Relaxed structures from a DFT study of an O vacancy in a stack of amorphous Al2O3 between Ru(0001) electrodes

They can include metastable forms and reference structures, such as a clean host or a free molecule. Learned potentials proposed many of the starting structures, and made any amorphous part.

A periodic cell (Al56O83Ru75), relaxed in r2SCAN:
214
Lattice="9.7515 0 0 0.3751 9.7442 0 0.039 -0.5959 27.3026" pbc="T T T"
Ru 3.416 0.415 0.027
Ru 8.651 1.678 0.018
Ru 1.527 2.35 0.042
Ru 4.101 2.954 0.022
Ru 9.427 4.262 0.003
Ru 2.235 4.971 0.036
Ru 0.409 6.837 0.018
Ru 8.34 8.856 0.024
Ru 6.063 1.058 0.103
Ru 8.267 3.199 2.049
Ru 6.407 5.162 2.022
Ru 4.517 7.088 2.035
Ru 7.157 7.738 2.03
Ru 2.651 9.051 2.042
Ru 7.533 0.589 2.103
Ru 0.397 1.241 2.069
Ru 3.021 1.904 2.112
Ru 5.636 2.58 2.092
Ru 1.117 3.842 2.126
Ru 3.766 4.489 2.082
Ru 9.025 5.8 2.056
Ru 1.898 6.465 2.063
Ru 9.79 8.385 2.07
Ru 5.26 9.691 2.088
Ru 3.387 0.387 4.217
Ru 6.015 1.045 4.218
Ru 8.653 1.691 4.211
Ru 1.523 2.326 4.243
Ru 4.145 2.991 4.221
Ru 6.774 3.64 4.198
Ru 9.38 4.288 4.221
Ru 2.273 4.932 4.223
Ru 4.899 5.595 4.199
Ru 7.513 6.238 4.212
Ru 0.379 6.883 4.213
Ru 3.034 7.548 4.185
Ru 5.645 8.178 4.195
Ru 8.276 8.825 4.21
Ru 1.149 9.481 4.225
Ru 4.876 -0.048 6.32
Ru 5.657 2.545 6.343
Ru 6.392 5.144 6.327
Ru 1.875 6.462 6.326
Ru 7.505 0.615 6.351
Ru 0.377 1.25 6.382
Ru 3.007 1.904 6.413
Ru 8.279 3.199 6.371
Ru 1.122 3.851 6.389
Ru 3.763 4.507 6.359
Ru 9.017 5.794 6.352
Ru 4.512 7.092 6.366
Ru 7.128 7.734 6.381
Ru 9.765 8.392 6.364
Ru 2.627 9.054 6.371
Ru 3.367 0.366 8.442
Ru 5.949 0.993 8.406
Ru 8.628 1.627 8.441
Ru 4.163 3.019 8.418
Ru 6.727 3.646 8.377
Ru 2.277 4.955 8.416
Ru 4.893 5.616 8.401
Ru 7.521 6.252 8.43
Ru 0.383 6.877 8.428
Ru 2.968 7.494 8.399
Ru 5.602 8.198 8.435
Ru 8.283 8.81 8.4
Ru 1.167 9.461 8.411
Ru 1.511 2.321 8.464
Ru 9.395 4.319 8.455
O 4.762 -0.044 9.947
O 6.077 3.497 10.223
O 8.554 1.136 10.498
Al 2.589 4.025 10.681
Al 7.685 7.218 10.813
O 1.475 2.521 11.066
Al 9.44 2.502 11.122
O 8.811 4.193 11.11
Al 6.976 4.455 11.345
O 7.17 8.793 11.404
Al 5.147 -0.059 11.696
O 6.443 6.14 11.654
O 3.88 3.658 11.922
Al 7.776 0.49 11.982
O 1.747 5.059 11.957
O 8.949 6.782 12.149
Al 9.779 5.229 12.211
O 6.216 1.233 12.354
O 3.825 1.07 12.477
Al 2.246 1.827 12.495
O 9.023 1.982 12.798
Al 5.213 2.668 12.789
O 4.8 8.462 12.82
O 6.771 3.659 12.893
Al 5.568 6.854 13.04
O 1.51 0.388 13.226
Al 2.968 4.601 13.256
O 8.903 9.264 13.304
O 4.153 5.956 13.51
Al 3.168 -0.273 13.722
Al 8.608 7.6 13.73
O 2.278 2.949 13.828
O 9.361 4.512 13.794
Al 9.612 0.705 14.046
Al 8.051 3.233 14.138
O 6.909 7.232 14.252
O 4.778 3.168 14.466
O 2.195 5.274 14.754
O 9.886 7.036 14.856
O 3.089 8.196 15.012
O 8.364 1.658 15.1
Al 0.487 5.257 15.148
O 3.607 0.732 15.223
Al 3.496 6.398 15.23
Al 3.257 2.517 15.286
O 7.261 4.094 15.536
O 0.442 -0.076 15.572
Al 5.479 4.144 15.904
O 5.139 5.983 15.855
Al 6.466 7.337 16.044
Al 1.162 7.952 16.007
O 1.797 2.319 16.439
O 7.747 8.701 16.424
Al 3.735 9.243 16.448
Al 7.574 0.761 16.488
O 3.866 3.596 16.664
O 9.648 4.816 16.657
O 2.442 6.78 16.778
Al 0.749 1.042 16.914
O 6.129 1.513 17.005
O 5.127 8.366 17.05
Al 8.003 4.611 17.152
O 7.342 6.398 17.397
O 1.978 -0.181 17.622
O 10.032 7.984 17.586
O 8.93 1.184 17.742
O 6.205 4.071 17.703
Al 2.62 3.028 17.849
Al 8.349 7.747 18.036
Al 2.883 6.18 18.34
Al 5.654 2.398 18.401
O 3.844 1.842 18.649
O 4.612 6.304 18.654
Al 5.544 7.838 18.711
O 2.447 4.575 18.841
Al 1.317 8.648 18.814
O 8.525 3.99 18.888
O 1.097 2.473 19.014
O 7.111 8.652 19.025
Al 5.686 5.031 19.083
Al 8.889 2.204 19.269
O 2.391 7.435 19.502
O 6.933 1.705 19.685
O 8.983 6.836 19.715
O 5.187 3.571 19.88
Al 1.538 3.776 20.13
O 10.052 9.208 20.104
O 4.948 8.5 20.219
Al 6.295 0.09 20.336
Al 3.443 1.495 20.311
Al 8.543 5.179 20.279
O 6.638 5.886 20.277
O 2.279 0.199 20.661
Al 3.305 8.295 20.741
O 9.391 1.847 21.082
O 2.739 2.922 21.141
Al 8.999 8.02 21.053
O 4.902 1.015 21.223
Al 6.214 3.224 21.225
O 0.546 4.781 21.176
O 7.854 3.903 21.337
Al 0.691 0.465 21.539
O 7.751 9.216 21.598
Al 6.458 6.002 22.051
O 8.147 6.599 22.267
O 2.833 7.664 22.298
Al 8.43 2.565 22.424
O 5.633 4.5 22.447
O 10.069 8.728 22.512
O 6.596 2.206 22.62
Al 2.733 2.763 22.887
Al 5.128 0.937 23.029
O 1.677 1.351 23.026
Al 0.641 4.757 22.97
Al 7.997 -0.231 23.315
O 5.623 6.965 23.338
O 4.275 2.393 23.606
O 9.205 3.678 23.626
O 2.239 4.286 23.568
Al 4.104 7.766 23.56
O 3.783 -0.233 23.652
O 8.728 1.298 23.723
Al 1.503 7.729 23.667
O 0.489 6.292 23.801
O 6.294 0.036 23.908
Al 5.669 3.504 23.96
Al 8.533 6.613 24.032
Al 2.31 0.465 24.443
O 3.014 6.835 24.598
O 8.365 8.242 24.603
O 4.779 4.777 24.946
O 7.458 5.622 24.915
O 1.565 8.978 24.894
Al 8.611 2.582 25.046
O 6.859 2.961 25.131
Al 2.975 5.099 25.058
Al 5.835 6.235 25.129
Al 6.782 8.868 25.373
O 2.914 1.338 25.82
Ru 7.62 5.643 27.244
Ru 5.672 7.605 27.211
Ru 1.192 8.865 27.236
Ru 6.8 3.017 27.262
Ru 4.896 4.922 27.297
Ru 3.058 6.956 27.267

A periodic cell (Al56O83Ru75), relaxed in HSE06:
214
Lattice="9.7515 0 0 0.3751 9.7442 0 0.039 -0.5959 27.3026" pbc="T T T"
Ru 9.473 4.217 0.041
Ru 4.895 5.472 0.021
Ru 3.063 7.516 -0.001
Ru 3.443 0.397 0.07
Ru 6.129 1.024 0.145
Ru 8.677 1.659 0.062
Ru 1.596 2.304 0.093
Ru 4.136 2.905 0.069
Ru 2.277 4.946 0.083
Ru 0.462 6.781 0.059
Ru 8.371 8.824 0.051
Ru 6.453 5.129 2.032
Ru 4.566 7.048 2.049
Ru 7.206 7.706 2.045
Ru 7.582 0.55 2.118
Ru 0.442 1.203 2.082
Ru 3.072 1.867 2.132
Ru 5.686 2.545 2.108
Ru 8.317 3.162 2.062
Ru 1.163 3.804 2.145
Ru 3.817 4.45 2.098
Ru 9.076 5.76 2.067
Ru 1.944 6.43 2.071
Ru 9.835 8.344 2.082
Ru 2.698 9.016 2.056
Ru 5.305 9.652 2.103
Ru 3.429 0.355 4.208
Ru 6.066 1.006 4.202
Ru 8.708 1.654 4.197
Ru 1.578 2.275 4.235
Ru 4.192 2.958 4.214
Ru 6.829 3.595 4.183
Ru 9.42 4.26 4.207
Ru 2.335 4.892 4.213
Ru 4.942 5.565 4.194
Ru 7.575 6.205 4.203
Ru 0.424 6.84 4.204
Ru 3.101 7.504 4.173
Ru 5.695 8.13 4.187
Ru 8.328 8.783 4.199
Ru 1.203 9.443 4.217
Ru 4.927 -0.089 6.281
Ru 7.552 0.578 6.321
Ru 5.713 2.489 6.308
Ru 8.345 3.152 6.33
Ru 3.819 4.476 6.327
Ru 6.451 5.106 6.284
Ru 9.065 5.751 6.316
Ru 1.928 6.413 6.296
Ru 9.826 8.352 6.329
Ru 2.68 9.01 6.336
Ru 0.423 1.209 6.35
Ru 3.051 1.862 6.391
Ru 1.18 3.81 6.361
Ru 4.565 7.046 6.357
Ru 7.175 7.688 6.351
Ru 5.98 0.926 8.345
Ru 6.766 3.618 8.294
Ru 2.996 7.476 8.336
Ru 8.328 8.768 8.331
Ru 1.226 9.411 8.344
Ru 3.44 0.302 8.366
Ru 8.678 1.592 8.401
Ru 1.518 2.287 8.41
Ru 4.256 3.008 8.35
Ru 9.484 4.282 8.388
Ru 2.295 4.895 8.354
Ru 5.018 5.48 8.38
Ru 7.579 6.245 8.374
Ru 0.451 6.826 8.364
Ru 5.661 8.194 8.375
O 4.774 -0.081 9.896
O 5.799 3.95 10.013
O 8.519 1.142 10.46
Al 2.501 4.035 10.652
Al 7.634 7.239 10.785
O 1.411 2.528 11.055
Al 9.375 2.518 11.092
O 8.708 4.199 11.082
Al 6.861 4.511 11.286
O 7.135 8.805 11.404
Al 5.108 -0.06 11.656
O 6.397 6.194 11.661
O 3.784 3.644 11.914
O 1.665 5.063 11.937
Al 7.733 0.511 11.95
O 8.9 6.801 12.129
Al 9.691 5.233 12.176
O 6.158 1.266 12.265
O 3.783 1.088 12.476
Al 2.211 1.873 12.491
O 8.941 1.995 12.772
Al 5.125 2.654 12.79
O 6.678 3.661 12.812
O 4.743 8.485 12.8
Al 5.515 6.885 13.043
O 1.466 0.436 13.225
Al 2.891 4.628 13.236
O 8.858 9.284 13.284
O 4.103 5.963 13.499
Al 3.117 -0.248 13.713
Al 8.553 7.622 13.704
O 2.236 2.976 13.846
O 9.283 4.524 13.764
Al 9.558 0.723 14.035
Al 7.974 3.241 14.095
O 6.857 7.268 14.255
O 4.748 3.148 14.473
O 2.124 5.318 14.729
O 9.819 7.054 14.85
O 3.043 8.203 14.997
O 8.315 1.67 15.088
Al 0.413 5.272 15.115
O 3.559 0.732 15.223
Al 3.448 6.406 15.22
Al 3.218 2.522 15.295
O 7.201 4.1 15.51
O 0.393 -0.071 15.566
O 5.094 5.997 15.846
Al 5.43 4.153 15.905
Al 1.108 7.952 16.007
Al 6.429 7.352 16.052
O 7.711 8.716 16.45
Al 3.685 9.23 16.434
Al 7.558 0.777 16.505
O 1.779 2.312 16.47
O 9.588 4.815 16.622
O 3.824 3.611 16.659
O 2.422 6.796 16.785
Al 0.725 1.032 16.911
O 6.125 1.528 17.045
O 5.089 8.379 17.049
Al 7.955 4.614 17.138
O 7.307 6.407 17.402
O 1.943 -0.188 17.62
O 9.998 7.984 17.597
O 6.172 4.087 17.704
O 8.925 1.203 17.757
Al 2.604 3.035 17.872
Al 8.314 7.753 18.049
Al 2.894 6.192 18.344
Al 5.652 2.415 18.437
O 3.835 1.873 18.685
O 4.621 6.32 18.674
Al 5.511 7.877 18.714
Al 1.297 8.632 18.822
O 8.493 4.005 18.89
O 2.456 4.591 18.861
O 1.085 2.515 19.048
O 7.088 8.657 19.044
Al 5.704 5.05 19.107
Al 8.901 2.231 19.29
O 2.396 7.444 19.51
O 6.929 1.712 19.719
O 8.967 6.838 19.742
O 5.21 3.587 19.905
O 10.067 9.188 20.138
Al 1.563 3.796 20.167
O 4.926 8.528 20.225
Al 3.447 1.499 20.345
Al 8.533 5.176 20.295
O 6.643 5.878 20.328
Al 6.301 0.096 20.366
O 2.279 0.209 20.699
Al 3.294 8.303 20.768
O 9.396 1.835 21.106
Al 9.001 8.013 21.086
O 2.749 2.925 21.179
O 0.557 4.786 21.207
O 4.91 1.022 21.255
Al 6.229 3.212 21.251
O 7.871 3.891 21.357
Al 0.692 0.458 21.573
O 7.759 9.211 21.623
Al 6.478 5.982 22.102
O 8.155 6.599 22.318
O 2.852 7.66 22.334
Al 8.443 2.556 22.451
O 5.661 4.482 22.496
O 10.075 8.722 22.548
O 6.612 2.195 22.65
Al 2.746 2.754 22.926
Al 0.653 4.752 23.003
Al 5.145 0.93 23.061
O 1.7 1.34 23.075
Al 8.009 -0.239 23.351
O 5.639 6.941 23.395
O 4.291 2.384 23.641
O 2.251 4.277 23.608
Al 4.122 7.749 23.602
O 3.806 -0.249 23.686
O 9.219 3.668 23.651
Al 1.521 7.723 23.704
O 8.741 1.291 23.751
O 0.504 6.289 23.835
O 6.308 0.018 23.934
Al 5.69 3.488 24.005
Al 8.549 6.617 24.079
Al 2.34 0.449 24.488
O 3.036 6.817 24.643
O 8.383 8.244 24.661
O 1.598 8.959 24.938
O 4.807 4.758 25.014
O 7.498 5.628 24.991
Al 8.627 2.576 25.075
Al 2.994 5.081 25.105
O 6.882 2.953 25.172
Al 5.862 6.22 25.188
Al 6.785 8.864 25.41
O 2.968 1.289 25.88
Ru 6.847 2.979 27.297
Ru 7.664 5.622 27.283
Ru 5.721 7.576 27.263
Ru 1.249 8.838 27.287

A periodic cell (Al56O83Ru75), relaxed in HSE06:
214
Lattice="9.7515 0 0 0.3751 9.7442 0 0.039 -0.5959 27.3026" pbc="T T T"
Ru 3.575 0.347 0.04
Ru 8.732 1.679 0.021
Ru 9.503 4.235 0.026
Ru 4.923 5.479 0.005
Ru 0.505 6.806 0.043
Ru 8.42 8.827 0.013
Ru 6.113 1.033 0.13
Ru 4.234 2.903 0.054
Ru 2.303 4.945 0.074
Ru 0.496 1.219 2.033
Ru 3.094 1.867 2.028
Ru 8.359 3.162 2.037
Ru 6.488 5.138 2.014
Ru 9.109 5.765 2.042
Ru 1.989 6.427 2.039
Ru 4.602 7.055 2.039
Ru 7.251 7.71 2.027
Ru 2.728 9.028 2.035
Ru 7.626 0.554 2.087
Ru 5.729 2.548 2.088
Ru 1.212 3.793 2.111
Ru 3.844 4.451 2.093
Ru 9.876 8.364 2.052
Ru 5.342 9.663 2.096
Ru 3.456 0.369 4.174
Ru 6.11 1.013 4.173
Ru 8.749 1.654 4.171
Ru 1.618 2.274 4.205
Ru 4.221 2.945 4.184
Ru 6.873 3.605 4.163
Ru 9.462 4.265 4.179
Ru 2.366 4.894 4.187
Ru 4.983 5.569 4.179
Ru 7.609 6.213 4.184
Ru 0.467 6.84 4.174
Ru 3.131 7.511 4.157
Ru 5.743 8.122 4.173
Ru 8.361 8.796 4.173
Ru 1.246 9.455 4.175
Ru 4.959 -0.085 6.259
Ru 7.591 0.585 6.298
Ru 0.458 1.211 6.323
Ru 5.747 2.491 6.283
Ru 8.381 3.153 6.303
Ru 1.218 3.813 6.342
Ru 3.855 4.477 6.302
Ru 6.488 5.112 6.266
Ru 9.101 5.755 6.287
Ru 1.964 6.415 6.276
Ru 4.601 7.047 6.334
Ru 7.211 7.692 6.328
Ru 9.862 8.356 6.303
Ru 2.71 9.016 6.306
Ru 3.086 1.867 6.36
Ru 3.488 0.303 8.332
Ru 6.012 0.927 8.318
Ru 4.292 3.014 8.331
Ru 6.804 3.625 8.273
Ru 2.325 4.885 8.336
Ru 0.489 6.834 8.337
Ru 3.03 7.489 8.313
Ru 8.37 8.77 8.305
Ru 1.245 9.399 8.314
Ru 8.718 1.594 8.388
Ru 1.542 2.305 8.386
Ru 9.518 4.283 8.359
Ru 5.055 5.481 8.36
Ru 7.613 6.252 8.358
Ru 5.693 8.197 8.356
O 4.794 -0.073 9.88
O 5.828 3.962 9.991
O 8.516 1.164 10.455
Al 2.501 4.032 10.661
Al 7.642 7.234 10.794
O 1.415 2.524 11.064
Al 9.379 2.521 11.113
O 8.705 4.197 11.098
Al 6.859 4.499 11.304
O 7.144 8.809 11.387
Al 5.113 -0.06 11.649
O 6.403 6.189 11.664
Al 7.736 0.513 11.947
O 3.788 3.639 11.921
O 1.664 5.056 11.946
O 8.905 6.798 12.141
Al 9.69 5.228 12.196
O 6.159 1.264 12.268
O 3.786 1.088 12.483
Al 2.212 1.871 12.507
O 8.94 1.988 12.785
Al 5.12 2.644 12.818
O 6.673 3.655 12.832
O 4.751 8.483 12.789
Al 5.518 6.881 13.049
O 1.466 0.429 13.228
Al 2.896 4.621 13.25
O 8.856 9.28 13.281
O 4.105 5.96 13.501
Al 3.122 -0.254 13.717
Al 8.561 7.62 13.72
O 9.281 4.519 13.783
O 2.234 2.97 13.864
Al 9.553 0.713 14.041
Al 7.97 3.238 14.126
O 6.862 7.268 14.259
O 4.737 3.151 14.499
O 2.13 5.31 14.742
O 9.822 7.049 14.869
O 3.074 8.195 14.996
O 8.322 1.664 15.113
Al 0.418 5.266 15.135
O 3.549 0.738 15.229
Al 3.458 6.401 15.229
Al 3.208 2.525 15.329
O 7.194 4.083 15.542
O 0.397 -0.09 15.559
O 5.101 5.985 15.852
Al 5.429 4.143 15.952
Al 1.101 7.941 16.045
Al 6.447 7.355 16.056
Al 3.7 9.22 16.429
Al 7.552 0.79 16.55
O 1.776 2.321 16.518
O 7.732 8.73 16.462
O 9.581 4.811 16.636
O 3.828 3.588 16.707
O 2.42 6.787 16.792
Al 0.737 1.008 16.889
O 5.112 8.379 17.033
O 6.123 1.542 17.1
Al 7.946 4.611 17.166
O 7.319 6.417 17.399
O 1.957 -0.199 17.601
O 10.019 8.003 17.637
O 8.967 1.231 17.79
O 6.166 4.087 17.754
Al 2.607 3.034 17.939
Al 8.332 7.75 18.082
Al 2.887 6.198 18.362
Al 5.587 2.395 18.505
O 4.618 6.335 18.655
Al 5.545 7.858 18.689
O 3.79 1.878 18.791
O 8.506 3.985 18.892
O 2.496 4.605 18.93
Al 1.334 8.67 18.866
O 1.146 2.573 19.131
Al 5.656 5.05 19.139
O 7.096 8.651 19.057
Al 9.081 2.295 19.278
O 2.402 7.435 19.539
O 8.946 6.801 19.739
O 6.657 1.681 19.849
O 5.115 3.636 19.959
O 10.004 9.148 20.132
O 4.953 8.516 20.208
Al 1.659 3.829 20.294
Al 8.522 5.15 20.307
O 6.623 5.886 20.33
Al 6.147 0.026 20.43
O 2.201 0.168 20.537
Al 3.365 1.528 20.476
Al 3.315 8.323 20.765
O 9.345 1.789 21.065
Al 8.944 7.986 21.069
Al 6.199 3.16 21.228
O 0.535 4.801 21.226
O 7.847 3.848 21.332
O 4.737 0.89 21.42
O 2.672 2.892 21.399
Al 0.653 0.401 21.53
O 7.693 9.158 21.63
Al 6.434 5.997 22.099
O 8.116 6.573 22.329
Al 8.407 2.517 22.419
O 2.883 7.77 22.376
O 5.675 4.491 22.506
O 10.018 8.656 22.535
O 6.566 2.189 22.669
O 1.638 1.101 22.931
Al 0.636 4.738 23.012
Al 5.046 0.936 23.175
Al 7.954 -0.277 23.325
Al 2.576 2.615 23.299
O 5.603 6.968 23.416
O 9.226 3.606 23.632
O 2.223 4.311 23.64
O 8.7 1.246 23.725
O 4.282 2.411 23.724
Al 1.481 7.709 23.681
Al 4.105 7.816 23.697
O 0.477 6.272 23.847
O 6.255 -0.023 23.921
O 3.723 -0.208 24.013
Al 5.691 3.483 23.982
Al 8.53 6.617 24.073
Al 2.093 0.435 24.544
O 3.01 6.833 24.669
O 8.347 8.236 24.678
Al 8.614 2.524 25.041
O 4.811 4.766 25.027
O 7.503 5.625 25.013
O 1.447 8.874 24.997
Al 2.996 5.091 25.086
O 2.164 2.011 25.227
O 6.885 2.961 25.175
Al 5.864 6.219 25.171
Al 6.758 8.863 25.41
Ru 1.281 8.845 27.237
Ru 1.693 1.768 27.264
Ru 6.886 2.996 27.282
Ru 7.697 5.615 27.262
Ru 3.146 6.93 27.272
Ru 5.749 7.572 27.26

A periodic cell (Al56O83Ru75), relaxed in HSE06:
214
Lattice="9.7515 0 0 0.3751 9.7442 0 0.039 -0.5959 27.3026" pbc="T T T"
Ru 6.77 3.584 0.005
Ru 4.831 5.468 0.041
Ru 7.6 6.229 0.037
Ru 3.01 7.502 0.038
Ru 5.579 8.171 0.022
Ru 8.302 8.849 0.041
Ru 3.391 0.397 0.082
Ru 6.057 0.992 0.115
Ru 8.626 1.662 0.06
Ru 1.543 2.298 0.092
Ru 4.073 2.897 0.073
Ru 9.414 4.209 0.056
Ru 2.222 4.958 0.095
Ru 0.415 6.769 0.075
Ru 7.524 0.556 2.1
Ru 0.379 1.203 2.084
Ru 3.017 1.865 2.136
Ru 5.631 2.539 2.108
Ru 8.261 3.159 2.072
Ru 3.76 4.448 2.111
Ru 6.397 5.125 2.051
Ru 9.022 5.755 2.1
Ru 1.891 6.43 2.078
Ru 4.507 7.044 2.066
Ru 7.144 7.715 2.056
Ru 9.774 8.349 2.09
Ru 2.631 9.019 2.072
Ru 5.257 9.647 2.081
Ru 1.109 3.801 2.15
Ru 3.374 0.351 4.209
Ru 6.013 1.011 4.204
Ru 8.649 1.651 4.203
Ru 1.523 2.283 4.243
Ru 4.142 2.952 4.218
Ru 6.768 3.599 4.19
Ru 9.371 4.255 4.219
Ru 2.27 4.891 4.217
Ru 4.89 5.564 4.204
Ru 7.512 6.207 4.218
Ru 0.366 6.845 4.21
Ru 3.037 7.509 4.186
Ru 5.639 8.135 4.199
Ru 8.271 8.791 4.203
Ru 1.142 9.448 4.221
Ru 4.871 -0.079 6.283
Ru 7.495 0.58 6.323
Ru 5.661 2.503 6.316
Ru 8.275 3.159 6.343
Ru 3.757 4.471 6.332
Ru 6.391 5.101 6.298
Ru 9.016 5.759 6.325
Ru 1.869 6.416 6.298
Ru 9.769 8.354 6.339
Ru 2.619 9.018 6.344
Ru 0.369 1.217 6.357
Ru 3.001 1.864 6.391
Ru 1.12 3.813 6.362
Ru 4.507 7.053 6.352
Ru 7.12 7.694 6.357
Ru 5.923 0.937 8.347
Ru 6.709 3.62 8.323
Ru 4.909 5.55 8.35
Ru 2.96 7.465 8.337
Ru 8.278 8.777 8.336
Ru 3.39 0.309 8.371
Ru 8.632 1.582 8.397
Ru 1.483 2.29 8.418
Ru 4.185 2.995 8.356
Ru 9.406 4.298 8.4
Ru 2.265 4.908 8.357
Ru 7.524 6.22 8.374
Ru 0.376 6.836 8.367
Ru 5.593 8.192 8.374
Ru 1.155 9.427 8.351
O 4.763 -0.079 9.89
O 5.999 3.596 10.146
O 8.569 1.113 10.448
Al 2.554 4.038 10.638
Al 7.669 7.202 10.764
O 1.464 2.515 11.017
Al 9.43 2.491 11.073
O 8.792 4.179 11.068
Al 6.955 4.452 11.3
O 7.174 8.782 11.365
Al 5.153 -0.07 11.638
O 6.44 6.139 11.633
Al 7.776 0.484 11.929
O 3.835 3.63 11.893
O 1.726 5.053 11.937
O 8.947 6.773 12.109
Al 9.755 5.213 12.172
O 6.213 1.235 12.279
O 3.834 1.072 12.445
Al 2.267 1.859 12.452
O 9.002 1.976 12.752
Al 5.197 2.654 12.754
O 4.799 8.466 12.773
O 6.757 3.649 12.854
Al 5.568 6.862 13.007
O 1.517 0.414 13.175
Al 2.957 4.6 13.228
O 8.909 9.262 13.257
O 4.153 5.954 13.473
Al 3.166 -0.262 13.669
Al 8.618 7.599 13.681
O 2.265 2.954 13.812
O 9.337 4.511 13.764
Al 9.62 0.705 13.988
Al 8.039 3.227 14.113
O 6.92 7.242 14.213
O 4.768 3.171 14.432
O 2.197 5.284 14.733
O 9.885 7.032 14.829
O 3.093 8.192 14.946
O 8.41 1.66 15.077
Al 0.482 5.252 15.107
O 3.586 0.732 15.184
Al 3.511 6.403 15.188
Al 3.253 2.518 15.259
O 0.449 -0.095 15.521
O 7.242 4.058 15.55
O 5.155 5.981 15.816
Al 5.468 4.156 15.878
Al 6.515 7.34 16
Al 1.159 7.938 15.991
O 1.809 2.339 16.441
O 7.799 8.701 16.409
Al 3.729 9.213 16.377
Al 7.626 0.756 16.466
O 3.882 3.589 16.635
O 9.643 4.799 16.608
Al 0.781 1.024 16.835
O 2.493 6.815 16.755
O 6.156 1.506 16.911
O 5.16 8.37 16.939
Al 8.005 4.612 17.142
O 7.383 6.391 17.343
O 2.001 -0.17 17.57
O 10.075 7.981 17.594
O 9.007 1.229 17.74
Al 2.624 3.089 17.838
O 6.164 4.064 17.778
Al 8.395 7.707 18.049
Al 5.608 2.369 18.272
Al 2.95 6.255 18.331
Al 5.572 7.881 18.595
O 3.851 1.937 18.654
O 4.678 6.346 18.655
O 2.504 4.655 18.836
Al 1.367 8.676 18.814
O 8.559 4.007 18.854
O 1.179 2.596 19.033
O 7.148 8.61 18.985
Al 9.128 2.304 19.222
Al 5.658 5.021 19.192
O 2.491 7.508 19.49
O 6.734 1.653 19.614
O 8.988 6.844 19.743
O 4.943 8.766 19.974
O 5.099 3.666 20.091
O 10.103 9.207 20.108
Al 1.608 3.902 20.163
Al 6.189 0.001 20.289
Al 3.459 1.595 20.329
Al 8.466 5.188 20.287
O 6.672 5.889 20.314
O 2.309 0.283 20.643
Al 3.398 8.386 20.753
Al 6.301 2.815 20.958
O 9.41 1.867 21.055
Al 8.992 8.075 21.07
O 2.711 2.979 21.197
O 7.776 3.81 21.218
O 0.515 4.808 21.191
O 4.92 1.109 21.262
O 7.366 -0.428 21.548
Al 0.716 0.469 21.55
Al 6.311 6.367 22.027
O 8.088 6.782 22.32
O 2.816 7.821 22.282
Al 8.445 2.651 22.406
O 10.031 8.819 22.534
O 6.535 2.385 22.653
Al 2.688 2.76 22.94
Al 0.651 4.818 22.982
Al 5.074 0.943 23.059
O 1.692 1.321 23.072
Al 8.034 -0.164 23.308
O 6.102 5.08 23.264
Al 4.361 7.681 23.452
O 4.266 2.447 23.597
O 9.175 3.773 23.602
O 2.202 4.276 23.629
O 3.829 -0.247 23.665
O 8.708 1.403 23.707
Al 1.647 7.725 23.667
O 0.519 6.369 23.759
O 6.34 0.148 23.888
Al 5.721 3.455 23.952
Al 8.586 6.734 24.048
O 3.105 6.773 24.444
Al 2.359 0.402 24.471
O 8.381 8.348 24.658
O 5.632 7.47 24.88
O 1.613 8.925 24.949
Al 8.63 2.678 25.041
Al 6.068 5.761 25.005
Al 2.967 5.133 25.094
O 6.887 3.054 25.197
O 4.712 4.604 25.183
O 7.796 5.763 25.232
Al 6.725 8.86 25.287
O 2.917 1.294 25.868
Ru 1.189 8.831 27.278
